Relaxed crystal structures

ZnAl2Te4 (I-4), relaxed in HSE06:
{"group": "I-4", "cell": {"a": 6.057, "c": 11.866}, "sites": [["Zn", "2a", 0, 0, 0], ["Al", "2b", 0, 0, 0.5], ["Al", "2c", 0, 0.5, 0.25], ["Te", "8g", 0.2366, 0.2567, 0.6322]]}

Ag2ZnSnS4 (I-42m), relaxed in HSE06:
{"group": "I-42m", "cell": {"a": 5.514, "c": 12.223}, "sites": [["Ag", "4d", 0, 0.5, 0.25], ["Zn", "2a", 0, 0, 0], ["Sn", "2b", 0, 0, 0.5], ["S", "8i", 0.2466, 0.2466, 0.1137]]}
